Relaxed surfaces of Hf4N (C2/m)

Miller indices refer to the conventional cell with roughly a = 11.7 Å, b = 3.2 Å, c = 5.5 Å, beta = 118.4°. A slab's termination, or an adsorbate's site, needn't be the most stable one. Unless it was free, the lattice is the bulk crystal's, which may come from another functional.

A (20-1) slab (12 Hf and 3 N atoms), relaxed in r2SCAN:
15
Lattice="3.2171 0 0 1.6085 5.8085 0 0 0 27.6175" pbc="T T F"
Hf 1.609 3.279 7.561
Hf 3.217 0.626 7.921
N 3.217 2.658 8.887
Hf 3.217 4.691 9.863
Hf 1.609 1.961 10.276
Hf 3.217 0.222 12.424
Hf 3.217 3.305 12.821
N 3.217 5.335 13.809
Hf 1.609 1.556 14.796
Hf 1.609 4.64 15.193
Hf 3.217 2.9 17.342
Hf 1.609 0.171 17.755
N 1.609 2.203 18.73
Hf 1.609 4.235 19.696
Hf 3.217 1.582 20.057

A (20-1) slab with Hf8 beyond the crystal's formula (24 Hf and 4 N atoms), relaxed in r2SCAN:
28
Lattice="6.0271 0 0 -1.7172 6.2008 0 0 0 27.6175" pbc="T T F"
Hf 2.741 2.468 7.581
Hf 1.93 5.487 7.578
Hf 0.667 0.161 7.963
Hf -0.2 3.295 7.952
N 1.714 3.806 8.934
Hf 4.519 1.243 9.844
Hf 3.648 4.346 9.895
Hf 1.458 2.085 10.322
Hf 0.606 5.165 10.317
Hf 0.218 0.056 12.422
Hf -0.649 3.162 12.422
Hf 3.186 0.876 12.805
Hf 2.309 3.986 12.835
N 5.142 1.425 13.803
N 4.282 4.523 13.814
Hf 1.088 1.962 14.782
Hf 0.211 5.072 14.812
Hf 4.046 2.786 15.196
Hf 3.18 5.892 15.196
Hf 2.791 0.783 17.301
Hf 1.939 3.863 17.295
Hf -0.251 1.602 17.722
Hf -1.122 4.705 17.773
N 1.683 2.142 18.683
Hf 3.597 2.653 19.666
Hf 2.73 5.787 19.654
Hf 1.467 0.461 20.04
Hf 0.656 3.48 20.037

A (20-1) slab with Hf2 beyond the crystal's formula (18 Hf and 4 N atoms), relaxed in r2SCAN:
22
Lattice="3.2171 0 0 0 11.617 0 0 0 26.9656" pbc="T T F"
Hf 0 5.877 8.003
Hf 1.609 3.471 9.634
Hf 0 8.97 9.689
Hf 0 0.669 9.934
Hf 1.609 6.389 10.321
N 0 2.653 10.906
N 1.609 8.48 11.066
Hf 1.609 10.546 11.881
Hf 0 4.605 12.125
Hf 1.609 1.948 12.312
Hf 0 7.871 12.551
Hf 0 0.132 14.415
Hf 1.609 6.055 14.654
Hf 0 3.397 14.84
Hf 1.609 9.073 15.084
N 1.609 11.139 15.899
N 0 5.35 16.06
Hf 1.609 1.613 16.645
Hf 0 7.333 17.031
Hf 1.609 4.532 17.331
Hf 0 10.649 17.277
Hf 0 2.125 18.963
